Relaxed structures from a DFT study of the N vacancy at the threading screw (c-type) dislocation in GaN (P63mc)

They can include metastable forms and reference structures, such as a clean host or a free molecule. Learned potentials proposed many of the starting structures, and made any amorphous part.

The defect in the dipole's cell (Ga336N335, charge -2, net moment 1 μB), relaxed in r2SCAN:
671
Lattice="17.5781 -19.2567 2.5678 20.6375 19.2567 -2.5087 0 0 10.3674" pbc="T T T"
N 15.389 13.295 -1.351
N 16.967 10.535 -1.321
N 23.315 10.563 -1.301
N 24.905 13.323 -1.283
N 20.141 10.551 -1.232
N 18.561 13.305 -1.161
N 21.733 13.32 -1.145
N 23.314 16.087 -0.974
Ga 13.745 8.711 -0.909
Ga 26.523 8.714 -0.896
N 20.154 16.076 -0.92
Ga 15.344 11.458 -0.778
Ga 15.338 5.957 -0.655
Ga 24.913 5.981 -0.699
Ga 16.937 8.707 -0.674
Ga 23.327 8.724 -0.671
Ga 24.93 11.467 -0.729
Ga 20.133 8.715 -0.594
Ga 18.538 11.456 -0.6
Ga 21.733 11.466 -0.587
Ga 18.535 5.966 -0.511
Ga 21.728 5.974 -0.524
Ga 16.945 14.199 -0.536
Ga 23.331 14.215 -0.496
Ga 23.316 3.231 -0.376
Ga 20.137 14.208 -0.436
Ga 16.944 3.217 -0.332
Ga 20.133 3.224 -0.294
N 4.255 3.243 -0.242
Ga 18.561 16.954 -0.2
Ga 21.728 16.961 -0.202
Ga 12.195 0.464 0.022
Ga 15.376 0.468 -0.013
Ga 18.553 0.47 -0.011
Ga 21.72 0.478 -0.021
N 32.799 3.185 0.033
N 7.498 3.235 0.063
N 9.266 0.39 0.237
Ga 2.639 2.289 0.244
Ga 23.352 -2.265 0.342
Ga 5.832 2.289 0.36
Ga 34.454 2.254 0.414
Ga 13.82 -2.287 0.478
Ga 26.537 -2.272 0.549
N 31.222 5.949 0.47
N 9.052 5.958 0.504
N 29.558 3.184 0.626
Ga 24.981 -5.014 0.742
Ga 31.221 2.184 0.687
N 10.62 8.717 0.696
N 29.656 8.724 0.729
N 8.953 -3.153 0.78
N 10.737 3.221 0.811
N 7.435 -5.934 0.923
Ga 12.242 -5.032 0.907
Ga 10.636 -2.247 0.94
Ga 9.051 2.391 0.877
Ga 7.395 5.04 0.875
Ga 32.855 4.986 0.854
N 28.056 5.966 0.91
N 12.217 5.955 0.975
N 13.788 8.712 1.047
Ga 10.65 -7.784 1.14
Ga 8.987 7.793 1.148
N 26.483 8.732 1.06
Ga 28.136 -4.968 1.151
N 15.385 11.461 1.177
N 24.901 11.495 1.227
N 5.826 -3.17 1.325
N 31.478 -3.182 1.289
N 26.408 3.256 1.278
Ga 29.694 4.985 1.294
N 15.362 5.93 1.302
N 24.867 5.99 1.253
N 16.956 8.698 1.28
N 23.3 8.735 1.282
Ga 29.736 -7.765 1.447
Ga 9.067 -4.994 1.365
N 13.791 3.144 1.439
Ga 10.581 5.034 1.393
N 18.537 5.942 1.443
N 21.71 5.959 1.43
N 20.129 8.713 1.359
N 18.551 11.467 1.354
N 21.723 11.484 1.366
N 16.981 14.226 1.421
Ga 7.481 -7.783 1.497
Ga 12.16 7.801 1.54
Ga 28.113 7.79 1.533
N 20.144 14.235 1.518
N 23.316 14.25 1.46
N 34.598 -3.191 1.565
N 27.874 0.477 1.638
N 16.956 3.172 1.625
N 23.289 3.2 1.578
Ga 31.333 -5.018 1.735
N 7.171 -0.375 1.671
N 20.127 3.187 1.661
Ga 13.747 10.559 1.658
Ga 26.524 10.558 1.714
Ga 5.883 -5.039 1.791
Ga 30.156 -1.729 1.802
N 4.182 -0.394 1.819
Ga 28.011 2.294 1.787
Ga 26.495 5.083 1.785
Ga 15.338 7.795 1.846
Ga 24.917 7.822 1.837
N 18.572 16.991 1.755
N 21.731 16.999 1.753
Ga 7.405 -2.257 1.896
N 1.058 -0.414 1.874
N 33.028 -0.394 1.913
N 15.399 0.398 1.943
N 18.558 0.421 1.945
N 21.714 0.429 1.936
N 24.837 0.424 1.876
Ga 13.745 5.036 1.871
Ga 16.94 10.54 1.908
Ga 23.33 10.563 1.93
Ga 15.354 13.283 1.877
Ga 24.934 13.312 1.945
N 36.133 -0.417 1.955
N 12.245 0.294 1.977
Ga 18.535 7.798 2
Ga 21.73 7.808 1.996
Ga 20.136 10.549 1.999
Ga 12.225 2.224 2.056
Ga 16.94 5.048 2.095
Ga 23.323 5.064 2.059
Ga 18.542 13.289 2.068
Ga 21.737 13.301 2.085
Ga 4.263 -2.283 2.201
N 20.185 -2.33 2.24
Ga 33.006 -2.305 2.217
Ga 24.912 2.314 2.213
N 2.632 2.351 2.201
Ga 20.134 5.055 2.151
N 15.403 -16.034 2.327
N 18.619 -16.023 2.265
N 17.002 -2.339 2.268
N 23.379 -2.326 2.304
Ga 8.811 0.347 2.312
Ga 15.372 2.291 2.314
N 5.812 2.38 2.31
Ga 20.144 16.038 2.312
Ga 23.335 16.052 2.254
N 13.83 -2.362 2.43
Ga 18.55 2.302 2.384
Ga 21.732 2.309 2.364
N 34.467 2.343 2.374
N 17.002 -13.294 2.511
N 20.214 -13.285 2.515
N 18.604 -5.077 2.473
N 21.802 -5.069 2.511
N 26.615 -2.329 2.533
N 18.606 -10.553 2.606
N 17.005 -7.82 2.626
N 20.208 -7.811 2.607
N 15.412 -5.086 2.579
Ga 26.493 -0.397 2.594
Ga 2.622 0.462 2.606
Ga 5.729 0.474 2.594
N 13.784 -13.308 2.661
N 23.427 -13.285 2.694
N 15.398 -10.563 2.686
N 21.815 -10.546 2.681
N 23.412 -7.8 2.741
N 25.006 -5.049 2.702
Ga 16.991 -0.455 2.69
Ga 20.155 -0.447 2.68
Ga 23.315 -0.433 2.684
Ga 34.551 0.444 2.735
Ga 37.694 0.454 2.693
N 31.236 2.375 2.663
Ga 17.019 -16.976 2.821
N 13.808 -7.825 2.793
Ga 13.839 -0.46 2.75
Ga 31.417 0.449 2.774
N 8.966 2.273 2.832
N 7.425 5.064 2.829
N 32.849 5.064 2.809
N 12.196 -10.55 2.909
N 25.018 -10.542 2.913
N 12.23 -5.096 2.859
N 10.68 -2.423 2.9
N 26.61 -7.777 3.024
Ga 18.606 -3.205 2.963
Ga 21.792 -3.192 2.986
Ga 4.209 3.216 2.984
Ga 15.413 -14.236 3.136
Ga 18.608 -14.222 3.068
N 10.61 -7.779 3.097
N 28.225 -4.991 3.125
Ga 15.438 -3.215 3.06
Ga 25.001 -3.154 3.137
Ga 10.718 -0.537 3.11
N 9.033 7.773 3.106
Ga 21.796 -14.216 3.152
Ga 17.013 -11.478 3.24
Ga 20.203 -11.464 3.24
Ga 17.024 -5.968 3.196
Ga 20.207 -5.953 3.167
Ga 32.868 3.174 3.246
Ga 15.426 -8.732 3.34
Ga 18.613 -8.716 3.252
Ga 21.8 -8.702 3.313
Ga 23.398 -5.933 3.285
N 9.013 -4.996 3.326
Ga 7.381 3.185 3.276
N 29.64 5.032 3.255
Ga 13.82 -11.49 3.389
Ga 23.388 -11.458 3.401
N 29.786 -7.773 3.406
Ga 13.851 -5.984 3.381
Ga 12.301 -3.247 3.363
N 10.626 4.976 3.355
Ga 24.984 -8.691 3.526
N 7.436 -7.759 3.455
N 12.203 7.759 3.498
N 28.069 7.794 3.491
Ga 12.236 -8.722 3.569
Ga 26.579 -5.904 3.569
Ga 28.241 -3.113 3.62
N 13.791 10.535 3.614
Ga 10.644 -11.493 3.676
Ga 10.656 -5.945 3.727
N 31.412 -5.038 3.687
N 29.955 -2.222 3.655
N 27.926 2.399 3.727
N 26.436 5.09 3.741
Ga 8.98 5.936 3.728
Ga 31.287 5.928 3.695
N 26.49 10.562 3.67
N 5.851 -4.984 3.75
Ga 29.662 3.184 3.838
N 13.791 4.99 3.828
N 15.372 7.769 3.802
N 24.884 7.822 3.792
N 15.382 13.307 3.83
Ga 9.064 -8.71 3.899
Ga 28.152 -8.69 3.864
N 7.436 -2.174 3.856
N 21.718 7.8 3.95
Ga 10.573 8.715 3.922
N 16.963 10.541 3.862
N 23.311 10.57 3.884
N 24.902 13.326 3.901
Ga 29.742 -5.927 4.036
Ga 9.083 -3.172 3.985
N 12.238 2.179 4.002
Ga 10.566 3.146 4.005
N 23.291 5.047 4.014
N 18.546 7.785 3.953
Ga 29.703 8.705 3.956
N 20.137 10.556 3.952
N 18.55 13.314 4.023
N 21.726 13.326 4.04
Ga 7.482 -5.94 4.15
N 16.957 5.016 4.05
N 20.127 5.031 4.105
Ga 28.11 5.954 4.135
N 33.025 -2.254 4.172
N 4.267 -2.235 4.157
N 24.857 2.291 4.173
Ga 12.152 5.943 4.202
N 23.303 16.09 4.211
N 15.374 2.248 4.269
N 18.545 2.266 4.338
N 21.709 2.276 4.319
Ga 13.747 8.712 4.275
Ga 26.523 8.718 4.287
N 20.127 16.082 4.267
Ga 31.384 -3.239 4.448
Ga 15.341 11.463 4.406
N 5.86 0.536 4.526
Ga 26.465 3.299 4.526
Ga 15.339 5.957 4.529
Ga 24.905 6.001 4.489
Ga 16.936 8.71 4.51
Ga 23.322 8.732 4.514
Ga 24.928 11.47 4.455
Ga 5.905 -3.182 4.55
N 16.965 -0.493 4.645
N 20.142 -0.484 4.635
N 23.3 -0.478 4.64
N 26.412 -0.461 4.581
N 2.665 0.502 4.558
N 37.711 0.494 4.647
Ga 27.974 0.628 4.612
Ga 20.131 8.719 4.59
Ga 18.534 11.462 4.584
Ga 21.73 11.471 4.598
N 13.77 -0.51 4.707
Ga 29.911 -0.505 4.696
N 31.513 0.533 4.746
N 34.568 0.491 4.69
Ga 13.739 3.205 4.662
Ga 18.535 5.967 4.673
Ga 21.725 5.977 4.66
Ga 16.934 14.209 4.653
Ga 20.129 14.212 4.75
Ga 23.327 14.217 4.689
N 17.024 -16.916 4.779
Ga 34.541 -3.231 4.801
Ga 23.317 3.237 4.803
N 18.589 -3.231 4.918
N 21.793 -3.225 4.943
Ga 7.513 -0.406 4.91
N 4.257 3.242 4.941
Ga 16.947 3.216 4.852
Ga 20.136 3.224 4.89
N 18.611 -14.173 5.023
N 15.386 -3.237 5.016
Ga 18.519 16.954 4.984
Ga 21.711 16.962 4.983
N 15.412 -14.18 5.091
N 21.806 -14.165 5.106
N 20.208 -5.966 5.122
N 25.015 -3.21 5.098
Ga 1.081 -0.464 5.107
Ga 4.272 -0.452 5.053
N 10.466 -0.407 5.091
Ga 24.895 0.506 5.105
N 17.008 -11.444 5.193
N 20.211 -11.437 5.194
N 18.609 -8.706 5.205
N 17.001 -5.973 5.15
N 23.42 -5.959 5.244
Ga 32.996 -0.506 5.183
Ga 36.132 -0.478 5.191
Ga 12.196 0.464 5.206
Ga 15.379 0.468 5.171
Ga 18.561 0.47 5.175
Ga 21.734 0.481 5.168
N 7.498 3.234 5.247
N 32.848 3.229 5.208
N 13.804 -11.452 5.344
N 15.403 -8.712 5.294
N 21.815 -8.702 5.268
N 13.794 -5.97 5.337
N 12.165 -3.212 5.327
N 23.413 -11.445 5.355
N 9.266 0.389 5.422
Ga 2.642 2.289 5.429
Ga 18.611 -16.048 5.493
N 12.199 -8.71 5.525
N 25.018 -8.713 5.482
N 26.623 -5.955 5.528
Ga 17.003 -2.286 5.496
Ga 20.191 -2.28 5.467
Ga 23.386 -2.262 5.523
Ga 5.834 2.289 5.544
Ga 15.426 -16.059 5.553
N 10.609 -11.47 5.634
N 28.276 -3.176 5.623
Ga 34.478 2.266 5.596
Ga 17.013 -13.304 5.74
Ga 20.197 -13.293 5.745
N 10.592 -5.942 5.686
Ga 18.609 -5.037 5.702
Ga 21.801 -5.025 5.741
Ga 13.823 -2.286 5.662
Ga 26.587 -2.226 5.717
N 9.052 5.955 5.687
N 31.232 5.951 5.655
Ga 18.607 -10.545 5.836
N 28.202 -8.721 5.822
Ga 20.205 -7.785 5.837
Ga 15.424 -5.044 5.808
N 29.62 3.168 5.796
Ga 13.825 -13.316 5.887
Ga 23.38 -13.295 5.919
Ga 15.42 -10.556 5.914
Ga 21.795 -10.536 5.91
N 9.022 -8.706 5.856
Ga 17.016 -7.796 5.856
Ga 24.99 -5 5.935
Ga 31.309 2.228 5.879
N 10.62 8.71 5.879
N 29.657 8.72 5.913
Ga 13.831 -7.801 6.023
Ga 23.395 -7.774 5.969
N 29.806 -5.953 5.989
N 8.952 -3.152 5.964
N 10.738 3.22 5.995
Ga 32.875 5.006 6.043
Ga 12.235 -10.559 6.136
Ga 24.981 -10.541 6.139
N 7.434 -5.931 6.107
Ga 12.243 -5.03 6.09
Ga 10.636 -2.247 6.124
Ga 9.052 2.389 6.06
Ga 7.395 5.038 6.059
N 28.069 5.947 6.092
Ga 26.571 -7.765 6.247
N 12.219 5.951 6.159
N 13.791 8.705 6.231
N 26.488 8.723 6.244
Ga 10.651 -7.782 6.324
Ga 28.151 -4.987 6.327
Ga 8.986 7.789 6.332
N 31.379 -3.165 6.391
N 24.896 5.955 6.442
N 15.389 11.453 6.36
N 24.903 11.491 6.411
Ga 9.066 -4.992 6.549
N 5.822 -3.169 6.509
N 26.489 3.167 6.476
Ga 29.708 4.972 6.477
N 15.366 5.927 6.486
N 16.959 8.694 6.464
N 20.134 8.708 6.543
N 23.31 8.722 6.468
N 18.554 11.465 6.537
Ga 29.738 -7.77 6.635
N 13.794 3.142 6.623
Ga 10.581 5.032 6.577
N 18.543 5.938 6.627
N 21.721 5.949 6.615
N 21.727 11.479 6.551
N 16.982 14.223 6.605
N 23.317 14.248 6.643
Ga 7.481 -7.781 6.681
Ga 12.161 7.798 6.723
Ga 28.115 7.777 6.716
N 20.145 14.234 6.702
N 34.526 -3.173 6.757
Ga 29.713 -2.269 6.838
N 29.584 -0.311 6.807
N 28.224 0.287 6.794
N 16.962 3.17 6.809
N 20.141 3.181 6.845
N 23.322 3.18 6.761
Ga 13.751 10.55 6.843
Ga 31.324 -5.024 6.905
N 7.168 -0.375 6.855
Ga 28.125 2.218 6.95
Ga 26.526 10.551 6.898
N 18.563 16.991 6.934
N 21.728 16.999 6.936
Ga 5.882 -5.037 6.976
N 4.174 -0.394 7.003
Ga 26.528 5.034 6.973
Ga 15.341 7.791 7.03
Ga 24.929 7.801 7.021
Ga 7.402 -2.256 7.081
N 1.036 -0.413 7.061
N 32.857 -0.402 7.143
N 36.076 -0.416 7.145
N 15.405 0.397 7.127
N 18.577 0.419 7.13
N 21.763 0.423 7.122
N 24.983 0.396 7.067
Ga 13.747 5.034 7.054
Ga 16.944 10.536 7.092
Ga 23.334 10.555 7.114
Ga 15.356 13.276 7.063
Ga 24.935 13.31 7.128
N 12.248 0.293 7.161
Ga 12.227 2.223 7.24
Ga 23.335 5.049 7.244
Ga 18.539 7.794 7.184
Ga 21.735 7.801 7.18
Ga 20.139 10.546 7.182
Ga 16.944 5.045 7.279
Ga 20.14 5.05 7.335
Ga 18.544 13.287 7.252
Ga 21.738 13.299 7.269
N 18.625 -16.021 7.449
Ga 4.257 -2.283 7.386
N 20.195 -2.329 7.422
Ga 32.89 -2.309 7.419
N 2.626 2.349 7.385
Ga 24.944 2.29 7.413
Ga 23.333 16.052 7.437
N 15.422 -16.025 7.509
N 17.007 -2.338 7.451
N 23.399 -2.333 7.479
Ga 8.809 0.346 7.497
Ga 15.376 2.29 7.498
N 5.809 2.379 7.494
Ga 20.138 16.04 7.493
N 13.832 -2.362 7.614
Ga 18.559 2.3 7.568
Ga 21.75 2.304 7.551
N 34.441 2.331 7.554
N 17.008 -13.29 7.695
N 20.216 -13.284 7.699
N 18.606 -5.075 7.656
N 21.806 -5.068 7.695
N 26.635 -2.384 7.683
N 13.797 -13.293 7.845
N 18.608 -10.551 7.79
N 17.007 -7.817 7.809
N 20.208 -7.81 7.791
N 15.414 -5.085 7.762
Ga 2.609 0.46 7.79
Ga 5.724 0.474 7.777
N 23.427 -13.287 7.877
N 15.402 -10.557 7.869
N 21.814 -10.546 7.864
N 23.41 -7.804 7.923
N 25.009 -5.061 7.889
Ga 13.843 -0.46 7.934
Ga 17.001 -0.454 7.873
Ga 26.619 -0.469 7.857
Ga 20.18 -0.447 7.862
Ga 23.382 -0.439 7.862
Ga 31.185 0.415 7.947
Ga 34.459 0.43 7.911
Ga 37.658 0.449 7.878
N 31.203 2.335 7.855
Ga 17.029 -16.974 8.007
N 13.809 -7.823 7.977
N 12.231 -5.096 8.043
N 8.965 2.272 8.015
N 32.836 5.039 8.001
N 7.423 5.062 8.013
N 25.015 -10.55 8.094
N 12.198 -10.548 8.093
Ga 18.612 -3.203 8.146
N 10.681 -2.423 8.084
N 26.601 -7.802 8.201
Ga 15.441 -3.214 8.243
Ga 21.801 -3.189 8.17
Ga 4.205 3.213 8.168
Ga 15.42 -14.231 8.321
Ga 18.611 -14.221 8.253
Ga 21.797 -14.217 8.336
N 10.609 -7.779 8.281
N 28.218 -5.088 8.269
Ga 25.003 -3.164 8.332
Ga 10.719 -0.536 8.292
N 9.032 7.769 8.29
Ga 17.016 -11.475 8.424
Ga 20.203 -11.464 8.424
Ga 18.613 -8.714 8.435
Ga 17.026 -5.965 8.38
Ga 20.209 -5.951 8.351
Ga 32.833 3.142 8.439
N 29.626 5.007 8.441
Ga 15.428 -8.728 8.524
Ga 21.799 -8.703 8.497
Ga 23.397 -5.938 8.472
N 9.013 -4.997 8.51
Ga 12.302 -3.246 8.547
Ga 7.379 3.183 8.459
N 10.626 4.975 8.539
Ga 13.825 -11.482 8.574
Ga 23.386 -11.462 8.584
N 7.436 -7.762 8.639
N 29.79 -7.792 8.593
Ga 13.852 -5.983 8.564
Ga 24.978 -8.703 8.71
N 12.203 7.756 8.682
N 28.067 7.785 8.673
Ga 12.236 -8.72 8.753
Ga 26.572 -5.941 8.768
N 29.922 -2.396 8.755
N 13.789 10.534 8.799
Ga 10.646 -11.492 8.861
Ga 10.656 -5.945 8.91
N 31.415 -5.056 8.863
N 5.851 -4.985 8.934
Ga 28.169 -3.247 8.86
N 27.926 2.232 8.907
N 26.447 5.045 8.922
Ga 8.979 5.934 8.912
Ga 31.274 5.913 8.879
N 26.491 10.558 8.853
Ga 28.15 -8.699 9.049
N 7.436 -2.174 9.039
Ga 29.603 3.16 9.045
N 13.79 4.989 9.012
N 15.371 7.769 8.986
N 24.89 7.806 8.974
Ga 9.063 -8.712 9.083
N 18.547 7.782 9.137
N 21.72 7.795 9.133
Ga 10.573 8.712 9.106
Ga 29.701 8.7 9.139
Ga 29.744 -5.948 9.225
Ga 9.084 -3.172 9.168
N 12.237 2.179 9.185
Ga 10.565 3.145 9.188
N 16.957 5.016 9.234
N 23.292 5.037 9.196
Ga 7.482 -5.941 9.333
N 4.266 -2.235 9.341
N 20.127 5.03 9.288
Ga 28.103 5.946 9.322
N 32.988 -2.276 9.364
N 24.845 2.265 9.361
Ga 12.152 5.941 9.386
N 15.372 2.248 9.452
N 18.541 2.266 9.522
N 21.704 2.275 9.503
Ga 31.349 -3.272 9.702
Ga 5.904 -3.182 9.733
N 2.661 0.502 9.741
N 5.858 0.536 9.71
Ga 26.486 3.236 9.701
N 26.337 -0.551 9.775
N 16.959 -0.494 9.827
N 20.129 -0.486 9.814
N 23.269 -0.49 9.807
N 37.697 0.491 9.829
Ga 13.738 3.205 9.845
N 13.768 -0.511 9.89
N 31.347 0.427 9.904
N 34.535 0.489 9.855
N 17.011 -16.921 9.964
Ga 34.529 -3.23 9.978
Ga 29.798 -0.834 9.975
N 18.579 -3.233 10.101
N 21.768 -3.23 10.124
Ga 7.512 -0.405 10.093
Ga 27.942 0.462 10.092
N 18.606 -14.178 10.207
N 15.382 -3.239 10.2
Ga 4.269 -0.451 10.236
N 15.404 -14.191 10.277
N 21.803 -14.168 10.289
N 16.997 -5.975 10.334
N 20.201 -5.97 10.306
N 24.945 -3.231 10.285
Ga 1.073 -0.463 10.287
Ga 32.938 -0.493 10.324
N 10.465 -0.408 10.273
Ga 24.864 0.483 10.293
N 17.004 -11.45 10.378
N 20.207 -11.441 10.377
N 18.605 -8.709 10.389
N 23.405 -5.972 10.427
Ga 36.108 -0.475 10.366
N 13.799 -11.463 10.53
N 23.408 -11.452 10.538
N 15.4 -8.717 10.478
N 21.81 -8.708 10.452
N 13.792 -5.973 10.521
N 12.164 -3.213 10.511
Ga 15.406 -16.073 10.737
Ga 18.602 -16.053 10.677
N 12.197 -8.715 10.71
N 25.008 -8.729 10.666
N 26.6 -5.995 10.722
N 28.072 -3.287 10.714
Ga 16.997 -2.287 10.68
Ga 20.177 -2.28 10.65
N 10.605 -11.482 10.818
Ga 17.006 -13.311 10.923
Ga 20.193 -13.296 10.928
N 10.592 -5.945 10.87
Ga 18.605 -5.039 10.885
Ga 21.793 -5.029 10.923
Ga 18.604 -10.549 11.019
N 9.021 -8.711 11.039
N 28.2 -8.726 11.007
Ga 17.014 -7.8 11.04
Ga 20.202 -7.789 11.021
Ga 15.422 -5.045 10.992
Ga 13.815 -13.33 11.072
Ga 23.377 -13.299 11.103
Ga 15.416 -10.563 11.099
Ga 21.792 -10.541 11.093
Ga 13.829 -7.804 11.207
Ga 23.39 -7.782 11.152
N 29.797 -5.943 11.185
Ga 12.231 -10.566 11.32
Ga 24.976 -10.55 11.323
Ga 26.561 -7.782 11.433
